Relaxed structures: Pnma CaH2(001) on C2/c Y2SiO5(10-1)

4 cells of CaH2(001) on 1 of Y2SiO5(10-1), with [1-10] along [010]; the film is strained by +3.4% and −2.9% in the plane and +0.0% along its normal. The learned potential PET-MAD placed the film on the substrate, for up to three pairs of terminations. DFT then relaxed up to 6 Å on each side of the interface, with the rest of the substrate held and the rest of the film rigid, and the same atoms of each slab alone.

The interface (48 Ca, 96 H, 80 O, 16 Si and 32 Y atoms), relaxed in r2SCAN+rVV10:
272
Lattice="6.704 0 0 0 12.4875 0 0 0 53.76" pbc="T T F"
O 3.948 6.205 6.866
O 6.107 12.444 6.868
O 1.373 5.324 7.305
O 1.976 11.562 7.302
Y 4.15 11.778 7.449
Y 5.903 5.537 7.453
Si 2.784 5.902 7.934
Si 0.568 12.144 7.935
O 6 3.556 8.059
O 4.055 9.799 8.06
Y 1.461 3.179 8.566
Y 1.892 9.421 8.566
O 0.897 0.965 8.874
O 3.217 4.616 8.874
O 2.464 7.208 8.876
O 0.14 10.86 8.881
O 5.678 5.846 9.592
O 4.377 12.091 9.588
O 3.307 2.072 9.707
O 0.044 8.314 9.708
Y 4.96 3.655 9.986
Y 5.098 9.901 9.986
Si 3.933 0.823 10.539
O 0.611 3.321 10.497
Si 6.122 7.066 10.542
O 2.741 9.565 10.497
Y 0.798 1.146 11.164
Y 2.554 7.391 11.165
O 5.234 1.468 11.298
O 4.821 7.712 11.3
O 2.868 0.327 11.658
O 0.482 6.572 11.664
O 2.921 5.271 11.9
O 0.429 11.515 11.899
O 5.29 4.165 12.303
O 4.766 10.408 12.303
Y 0.849 4.43 12.375
Y 2.503 10.674 12.375
Si 3.963 4.789 13.046
Si 6.093 11.032 13.046
O 0.649 2.274 13.118
O 2.703 8.518 13.118
Y 5.062 1.943 13.598
Y 4.994 8.187 13.598
O 3.344 3.474 13.789
O 0.009 9.718 13.789
O 4.334 6.005 14.04
O 5.722 12.249 14.04
O 0.982 4.715 14.627
O 2.37 10.959 14.627
O 3.361 1.002 14.877
O 6.695 7.246 14.877
Y 1.642 2.533 15.069
Y 1.71 8.777 15.069
O 6.055 2.202 15.549
O 4.001 8.446 15.549
Si 0.611 5.932 15.62
Si 2.741 12.175 15.62
Y 5.855 0.046 16.291
Y 4.201 6.29 16.291
O 1.414 0.312 16.364
O 1.938 6.556 16.364
O 6.266 5.444 16.766
O 3.79 11.688 16.766
O 3.79 4.157 16.966
O 6.266 10.4 16.966
O 1.414 3.046 17.369
Y 5.855 3.311 17.441
O 1.938 9.289 17.369
Y 4.201 9.555 17.441
Si 2.741 3.669 18.113
Si 0.611 9.913 18.113
O 6.055 1.155 18.184
O 4.001 7.399 18.184
Y 1.642 0.824 18.664
Y 1.71 7.068 18.664
O 3.361 2.355 18.855
O 6.695 8.599 18.855
O 2.37 4.886 19.106
O 0.982 11.13 19.106
O 5.722 3.596 19.693
O 4.334 9.84 19.693
O 0.009 6.127 19.944
O 3.344 12.37 19.944
Y 5.062 1.414 20.135
Y 4.994 7.658 20.135
O 0.649 1.083 20.615
O 2.703 7.327 20.615
Si 6.093 4.812 20.686
Si 3.963 11.056 20.686
Y 0.822 11.391 21.346
Y 2.528 5.164 21.37
O 4.786 5.443 21.461
O 5.267 11.678 21.465
O 0.469 4.315 21.792
O 2.872 10.546 21.774
O 2.908 3 22.052
O 0.448 9.257 22.112
O 5.271 1.93 22.448
Y 0.828 2.216 22.486
O 4.799 8.183 22.491
Y 2.523 8.438 22.482
O 0.654 0.051 23.205
Si 3.975 2.59 23.203
O 2.663 6.27 23.269
Si 6.092 8.839 23.275
Y 4.942 6.042 23.835
Y 5.137 12.286 23.804
O 3.428 1.361 24.125
O 4.322 3.852 24.138
O 6.637 7.599 24.182
O 5.771 10.108 24.218
O 0.84 2.427 24.733
O 2.561 8.612 24.682
O 3.366 11.231 24.736
O 6.681 5.032 24.886
Y 1.668 0.222 25.112
Y 1.731 6.511 25.26
Si 2.87 9.915 25.555
Si 0.476 3.695 25.669
O 3.944 6.13 25.837
O 6.147 12.458 25.814
O 1.504 10.517 26.235
Y 3.921 3.977 26.333
O 1.818 4.282 26.384
Y 6 10.401 26.453
O 6.072 3.256 26.805
O 3.915 9.586 26.761
H 1.946 0.724 27.23
H 1.796 7.669 27.369
Ca 6.538 1.079 27.884
Ca 4.033 7.482 27.885
H 4.003 5.122 28.21
H 6.08 8.916 28.236
H 3.833 2.758 28.313
H 0.14 11.348 28.263
Ca 2.385 10.897 28.353
H 4.477 12.028 28.43
H 1.13 5.634 28.691
Ca 6.038 4.501 28.775
H 0.624 2.878 29.428
H 5.53 6.547 29.433
H 3.682 9.392 29.463
H 1.925 0.12 29.65
Ca 0.767 7.575 29.576
Ca 2.502 4.347 29.737
Ca 3.78 1.197 29.939
Ca 5.603 10.583 29.902
H 6.025 0.61 30.216
H 2.997 6.851 30.154
H 1.231 9.916 30.228
H 4.726 3.775 30.474
H 0.346 5.091 31.076
H 5.424 8.504 31.24
H 3.73 11.501 31.208
H 2.144 2.186 31.286
Ca 4.861 5.98 31.63
Ca 3.134 9.006 31.608
Ca 6.527 2.76 31.652
Ca 1.438 12.129 31.706
H 2.919 4.766 31.902
H 1.188 7.802 31.85
H 4.57 1.606 31.968
H 6.256 10.985 31.961
H 0.146 0.946 32.904
H 5.204 4.096 32.908
H 3.499 7.202 32.889
H 1.835 10.289 32.892
Ca 3.262 2.889 33.163
Ca 1.586 6.011 33.163
Ca 6.614 9.132 33.163
Ca 4.938 12.254 33.163
H 2.653 0.433 33.581
H 0.977 3.555 33.581
H 6.005 6.677 33.581
H 4.329 9.799 33.581
H 5.166 1.992 34.604
H 3.49 5.114 34.604
H 1.814 8.236 34.604
H 0.138 11.358 34.604
Ca 0.747 1.327 35.023
Ca 5.775 4.449 35.023
Ca 4.099 7.571 35.023
Ca 2.423 10.693 35.023
H 2.67 2.529 35.297
H 0.994 5.651 35.297
H 6.022 8.773 35.297
H 4.346 11.895 35.297
H 2.069 0.052 36.272
H 0.393 3.174 36.272
H 5.421 6.296 36.272
H 3.745 9.418 36.272
Ca 3.992 1.253 36.546
Ca 2.316 4.374 36.546
Ca 0.64 7.496 36.546
Ca 5.668 10.618 36.546
H 6.278 0.585 36.965
H 4.602 3.707 36.965
H 2.926 6.829 36.965
H 1.25 9.951 36.965
H 2.088 2.147 37.987
H 0.412 5.269 37.987
H 5.44 8.39 37.987
H 3.764 11.512 37.987
Ca 6.507 2.813 38.406
Ca 4.831 5.935 38.406
Ca 3.155 9.057 38.406
Ca 1.479 12.179 38.406
H 4.585 1.614 38.68
H 2.909 4.736 38.68
H 1.233 7.858 38.68
H 6.261 10.98 38.68
H 0.157 0.966 39.655
H 5.184 4.087 39.655
H 3.509 7.209 39.655
H 1.833 10.331 39.655
Ca 3.262 2.889 39.929
Ca 1.586 6.011 39.929
Ca 6.614 9.132 39.929
Ca 4.938 12.254 39.929
H 2.653 0.433 40.346
H 0.977 3.555 40.346
H 6.005 6.677 40.346
H 4.329 9.799 40.346
H 5.166 1.992 41.37
H 3.49 5.114 41.37
H 1.814 8.236 41.37
H 0.138 11.358 41.37
Ca 0.747 1.327 41.789
Ca 5.775 4.449 41.789
Ca 4.099 7.571 41.789
Ca 2.423 10.693 41.789
H 2.67 2.529 42.063
H 0.994 5.651 42.063
H 6.022 8.773 42.063
H 4.346 11.895 42.063
H 2.067 0.049 43.015
H 0.391 3.171 43.015
H 5.419 6.293 43.015
H 3.743 9.415 43.015
Ca 3.998 1.248 43.261
Ca 2.322 4.37 43.261
Ca 0.646 7.492 43.261
Ca 5.674 10.614 43.261
H 6.274 0.571 43.711
H 4.598 3.693 43.711
H 2.921 6.815 43.711
H 1.246 9.937 43.711
H 2.066 2.148 44.621
H 0.39 5.27 44.621
H 5.418 8.392 44.621
H 3.742 11.514 44.621
Ca 6.529 2.835 45.219
Ca 4.853 5.957 45.219
Ca 3.177 9.079 45.219
Ca 1.501 12.201 45.219
H 4.636 1.646 45.331
H 2.96 4.768 45.331
H 1.284 7.89 45.331
H 6.312 11.012 45.331
H 0.07 0.921 46.495
Ca 3.202 2.849 46.464
H 5.098 4.043 46.495
Ca 1.526 5.97 46.464
H 3.422 7.165 46.495
Ca 6.554 9.092 46.464
H 1.746 10.287 46.495
Ca 4.878 12.214 46.464
H 2.946 0.663 46.933
H 1.27 3.784 46.933
H 6.298 6.906 46.933
H 4.622 10.028 46.933

The strained slab of Pnma CaH2(001) alone (48 Ca and 96 H atoms), relaxed in r2SCAN+rVV10:
144
Lattice="6.704 0 0 0 12.4875 0 0 0 32" pbc="T T F"
H 5.448 2.214 6.538
H 3.772 5.335 6.537
H 2.096 8.457 6.537
H 0.42 11.579 6.538
Ca 0.692 1.283 7.011
H 2.585 2.475 6.962
Ca 5.72 4.406 7.011
H 0.909 5.598 6.962
Ca 4.044 7.528 7.01
H 5.937 8.719 6.963
Ca 2.368 10.649 7.012
H 4.261 11.841 6.963
H 2.115 0.073 8.133
H 0.44 3.195 8.133
H 5.467 6.317 8.133
H 3.791 9.438 8.133
Ca 2.337 4.385 8.249
Ca 4.013 1.263 8.25
Ca 0.661 7.506 8.25
Ca 5.689 10.628 8.251
H 6.266 0.582 8.838
H 4.59 3.703 8.837
H 2.913 6.824 8.836
H 1.238 9.946 8.838
H 2.081 2.127 9.739
H 0.405 5.251 9.737
H 5.433 8.372 9.739
H 3.757 11.494 9.738
Ca 6.512 2.802 10.225
Ca 4.836 5.925 10.225
Ca 3.16 9.046 10.225
Ca 1.484 12.168 10.225
H 4.576 1.609 10.438
H 2.899 4.731 10.438
H 1.224 7.853 10.438
H 6.252 10.975 10.438
H 0.152 0.957 11.438
H 5.18 4.078 11.437
H 3.504 7.2 11.438
H 1.828 10.322 11.438
Ca 3.262 2.89 11.681
Ca 1.586 6.012 11.681
Ca 6.614 9.134 11.681
Ca 4.938 12.256 11.681
H 2.654 0.435 12.098
H 0.978 3.557 12.098
H 6.005 6.679 12.098
H 4.33 9.801 12.098
H 5.167 1.994 13.122
H 3.491 5.116 13.122
H 1.815 8.237 13.122
H 0.139 11.359 13.122
Ca 0.748 1.329 13.541
Ca 5.776 4.45 13.541
Ca 4.1 7.572 13.541
Ca 2.424 10.694 13.541
H 2.67 2.531 13.815
H 0.994 5.653 13.815
H 6.022 8.774 13.815
H 4.346 11.896 13.815
H 2.07 0.054 14.79
H 0.394 3.175 14.79
H 5.422 6.297 14.79
H 3.746 9.419 14.79
Ca 3.993 1.254 15.064
Ca 2.317 4.376 15.064
Ca 0.64 7.498 15.064
Ca 5.668 10.62 15.064
H 6.279 0.587 15.483
H 4.603 3.709 15.483
H 2.927 6.83 15.483
H 1.251 9.952 15.483
H 2.088 2.148 16.505
H 0.412 5.27 16.505
H 5.44 8.392 16.505
H 3.764 11.514 16.505
Ca 6.508 2.815 16.924
Ca 4.832 5.937 16.924
Ca 3.156 9.059 16.924
Ca 1.48 12.181 16.924
H 4.585 1.616 17.198
H 2.909 4.738 17.198
H 1.233 7.86 17.198
H 6.261 10.982 17.198
H 0.157 0.967 18.173
H 5.185 4.089 18.173
H 3.509 7.211 18.173
H 1.833 10.333 18.173
Ca 3.262 2.89 18.447
Ca 1.586 6.012 18.447
Ca 6.614 9.134 18.447
Ca 4.938 12.256 18.447
H 2.654 0.435 18.864
H 0.978 3.557 18.864
H 6.005 6.679 18.864
H 4.33 9.801 18.864
H 5.167 1.994 19.888
H 3.491 5.116 19.888
H 1.815 8.237 19.888
H 0.139 11.359 19.888
Ca 0.748 1.329 20.307
Ca 5.776 4.45 20.307
Ca 4.1 7.572 20.307
Ca 2.424 10.694 20.307
H 2.67 2.531 20.581
H 0.994 5.653 20.581
H 6.022 8.774 20.581
H 4.346 11.896 20.581
H 2.067 0.051 21.533
H 0.391 3.173 21.533
H 5.419 6.295 21.533
H 3.743 9.416 21.533
Ca 3.998 1.25 21.778
Ca 2.322 4.372 21.778
Ca 0.646 7.493 21.778
Ca 5.674 10.615 21.778
H 6.274 0.573 22.229
H 4.598 3.695 22.229
H 2.922 6.816 22.229
H 1.246 9.938 22.229
H 2.067 2.15 23.138
H 0.391 5.272 23.138
H 5.419 8.393 23.138
H 3.743 11.515 23.138
Ca 6.53 2.837 23.736
Ca 4.854 5.959 23.736
Ca 3.178 9.081 23.736
Ca 1.502 12.203 23.736
H 4.636 1.648 23.849
H 2.96 4.77 23.849
H 1.284 7.892 23.849
H 6.312 11.014 23.849
H 0.071 0.923 25.012
Ca 3.203 2.85 24.981
H 5.099 4.045 25.012
Ca 1.526 5.972 24.981
H 3.422 7.167 25.012
Ca 6.555 9.094 24.981
H 1.747 10.289 25.012
Ca 4.878 12.216 24.981
H 2.946 0.664 25.45
H 1.271 3.786 25.45
H 6.298 6.908 25.45
H 4.623 10.03 25.45

The interface (48 Ca, 96 H, 80 O, 16 Si and 32 Y atoms), relaxed in r2SCAN+rVV10:
272
Lattice="6.704 0 0 0 12.4875 0 0 0 53.76" pbc="T T F"
O 2.984 3.178 7.003
O 0.395 9.418 6.978
O 1.784 0.654 7.14
O 1.585 6.897 7.143
Y 1.71 4.808 7.703
Y 1.655 11.051 7.697
Si 0.768 8.102 7.842
Si 2.59 1.858 7.853
O 6.327 4.35 7.933
O 3.739 10.589 7.934
Y 5.967 2.315 8.647
Y 4.083 8.552 8.649
O 3.911 1.316 8.69
O 6.143 7.563 8.669
O 1.522 2.506 8.968
O 1.824 8.751 8.968
O 6.327 0.091 9.335
O 3.731 6.327 9.335
Y 5.83 5.545 9.739
Y 4.233 11.784 9.743
O 1.383 5.298 9.915
O 1.971 11.54 9.912
O 5.968 3.351 10.529
O 4.085 9.591 10.531
Si 2.751 5.924 10.576
Si 0.605 12.168 10.572
Y 1.646 3.095 11.106
Y 1.706 9.342 11.105
O 3.372 4.613 11.31
O 6.68 10.858 11.302
O 0.918 0.916 11.542
O 2.44 7.162 11.542
O 5.743 5.852 12.06
O 4.314 12.095 12.062
O 3.344 2.121 12.347
O 0.009 8.365 12.347
Y 5.062 3.652 12.538
Y 4.994 9.896 12.538
O 0.649 3.321 13.018
O 2.703 9.565 13.018
Si 3.963 0.807 13.089
Si 6.093 7.051 13.089
Y 0.849 1.166 13.761
O 5.29 1.431 13.833
Y 2.503 7.409 13.761
O 4.766 7.675 13.833
O 2.914 0.32 14.236
O 0.438 6.564 14.236
O 2.914 5.276 14.436
O 0.438 11.52 14.436
O 5.29 4.165 14.838
O 4.766 10.408 14.838
Y 0.849 4.43 14.91
Y 2.503 10.674 14.91
Si 3.963 4.789 15.582
Si 6.093 11.032 15.582
O 0.649 2.274 15.653
O 2.703 8.518 15.653
Y 5.062 1.943 16.133
Y 4.994 8.187 16.133
O 3.344 3.474 16.324
O 0.009 9.718 16.324
O 4.334 6.005 16.575
O 5.722 12.249 16.575
O 0.982 4.715 17.162
O 2.37 10.959 17.162
O 3.361 1.002 17.413
O 6.695 7.246 17.413
Y 1.642 2.533 17.604
Y 1.71 8.777 17.604
O 6.055 2.202 18.084
O 4.001 8.446 18.084
Si 0.611 5.932 18.155
Si 2.741 12.175 18.155
Y 5.855 0.046 18.827
Y 4.201 6.29 18.827
O 1.414 0.312 18.899
O 1.938 6.556 18.899
O 6.266 5.444 19.302
O 3.79 11.688 19.302
O 3.79 4.157 19.502
O 6.266 10.4 19.502
O 1.414 3.046 19.904
O 1.938 9.289 19.904
Y 5.855 3.311 19.977
Y 4.201 9.555 19.977
Si 2.741 3.669 20.648
Si 0.611 9.913 20.648
O 6.055 1.155 20.719
O 4.001 7.399 20.719
Y 1.642 0.824 21.2
Y 1.71 7.068 21.2
O 3.363 2.355 21.39
O 6.688 8.59 21.357
O 2.385 4.892 21.637
O 0.989 11.124 21.634
O 5.749 3.619 22.25
O 4.379 9.9 22.265
O 6.701 6.163 22.425
Y 5.051 1.406 22.704
Y 5.021 7.727 22.687
O 3.266 12.362 22.655
O 0.626 1.034 23.076
Si 6.195 4.836 23.216
O 2.683 7.288 23.204
Si 3.957 11.041 23.353
Y 2.689 5.11 23.848
Y 0.881 11.399 23.873
O 4.911 5.463 24.046
O 5.277 11.725 24.078
O 0.63 4.35 24.281
O 0.261 9.252 24.325
O 3.148 2.949 24.405
O 2.861 10.379 24.381
Y 1.058 2.166 24.844
O 5.559 2.072 24.91
O 4.633 8.132 25.042
Y 2.275 8.24 25.079
Si 4.178 2.55 25.618
Si 5.99 8.882 25.578
O 0.875 0.154 25.747
O 2.741 6.14 25.864
O 3.682 1.172 26.308
Y 4.895 6.049 26.279
O 0.152 7.684 26.294
O 5.627 10.147 26.509
Y 5.565 12.411 26.476
O 4.339 3.815 26.613
H 1.422 2.69 26.9
Ca 2.128 4.554 27.595
Ca 2.126 0.616 27.734
H 6.487 5.236 27.673
H 2.508 10.878 27.793
H 5.982 1.626 27.914
H 4.694 7.625 27.918
Ca 4.332 9.822 28.279
H 0.248 11.872 28.321
H 4.004 5.475 28.373
H 2.249 8.465 28.417
Ca 0.212 7.374 28.534
H 4.565 12.101 28.711
Ca 5.19 3.631 28.797
H 3.066 2.843 29.084
H 1.515 5.856 29.327
H 6.173 9.226 29.43
Ca 1.359 10.316 29.634
Ca 3.356 6.958 29.831
Ca 6.295 0.738 29.9
H 0.431 3.043 29.949
H 1.941 0.152 30.091
H 5.625 6.727 30.278
H 3.653 9.576 30.378
H 1.205 7.995 30.921
H 4.525 1.5 31.114
H 6.139 11.2 31.101
H 2.78 5.022 31.215
Ca 2.362 2.494 31.335
Ca 0.566 5.498 31.488
H 5.303 4.287 31.592
Ca 5.647 8.691 31.598
Ca 3.854 11.755 31.558
H 1.937 10.578 31.784
H 0.396 1.248 31.854
H 3.763 7.501 31.886
H 2.598 0.6 32.74
H 0.95 3.667 32.716
H 6.005 6.814 32.78
H 4.278 9.955 32.795
Ca 5.726 2.506 33.027
Ca 4.05 5.628 33.027
Ca 2.374 8.75 33.027
Ca 0.698 11.872 33.027
H 5.117 0.051 33.444
H 3.441 3.173 33.444
H 1.765 6.295 33.444
H 0.089 9.417 33.444
H 0.926 1.61 34.468
H 5.954 4.732 34.468
H 4.278 7.853 34.468
H 2.602 10.975 34.468
Ca 3.211 0.945 34.887
Ca 1.535 4.066 34.887
Ca 6.563 7.188 34.887
Ca 4.887 10.31 34.887
H 5.134 2.147 35.16
H 3.458 5.269 35.16
H 1.782 8.39 35.16
H 0.106 11.512 35.16
H 2.857 2.791 36.136
H 1.181 5.913 36.136
H 6.209 9.035 36.136
H 4.533 12.157 36.136
Ca 6.456 0.87 36.41
Ca 4.78 3.992 36.41
Ca 3.104 7.114 36.41
Ca 1.428 10.236 36.41
H 2.038 0.203 36.829
H 0.362 3.325 36.829
H 5.39 6.447 36.829
H 3.714 9.568 36.829
H 4.552 1.764 37.851
H 2.876 4.886 37.851
H 1.2 8.008 37.851
H 6.228 11.13 37.851
Ca 2.267 2.431 38.27
Ca 0.591 5.553 38.27
Ca 5.619 8.675 38.27
Ca 3.943 11.797 38.27
H 0.345 1.232 38.543
H 5.372 4.354 38.543
H 3.696 7.476 38.543
H 2.021 10.598 38.543
H 2.62 0.583 39.518
H 0.945 3.705 39.518
H 5.972 6.827 39.518
H 4.297 9.949 39.518
Ca 5.726 2.506 39.792
Ca 4.05 5.628 39.792
Ca 2.374 8.75 39.792
Ca 0.698 11.872 39.792
H 5.117 0.051 40.21
H 3.441 3.173 40.21
H 1.765 6.295 40.21
H 0.089 9.417 40.21
H 0.926 1.61 41.234
H 5.954 4.732 41.234
H 4.278 7.853 41.234
H 2.602 10.975 41.234
Ca 3.211 0.945 41.653
Ca 1.535 4.066 41.653
Ca 6.563 7.188 41.653
Ca 4.887 10.31 41.653
H 5.134 2.147 41.926
H 3.458 5.269 41.926
H 1.782 8.39 41.926
H 0.106 11.512 41.926
H 2.855 2.789 42.878
H 1.179 5.911 42.878
H 6.207 9.033 42.878
H 4.531 12.154 42.878
Ca 6.462 0.866 43.124
Ca 4.786 3.987 43.124
Ca 3.11 7.109 43.124
Ca 1.434 10.231 43.124
H 2.033 0.189 43.575
H 0.358 3.311 43.575
H 5.385 6.432 43.575
H 3.709 9.554 43.575
H 4.53 1.766 44.484
H 2.854 4.888 44.484
H 1.178 8.009 44.484
H 6.206 11.131 44.484
Ca 2.289 2.453 45.082
Ca 0.613 5.575 45.082
Ca 5.641 8.697 45.082
Ca 3.965 11.819 45.082
H 0.396 1.264 45.194
H 5.424 4.386 45.194
H 3.748 7.508 45.194
H 2.072 10.63 45.194
Ca 5.666 2.466 46.327
Ca 3.99 5.588 46.327
Ca 2.314 8.71 46.327
Ca 0.638 11.832 46.327
H 2.534 0.539 46.358
H 0.858 3.661 46.358
H 5.886 6.783 46.358
H 4.21 9.905 46.358
H 5.41 0.28 46.796
H 3.734 3.402 46.796
H 2.058 6.524 46.796
H 0.382 9.646 46.796
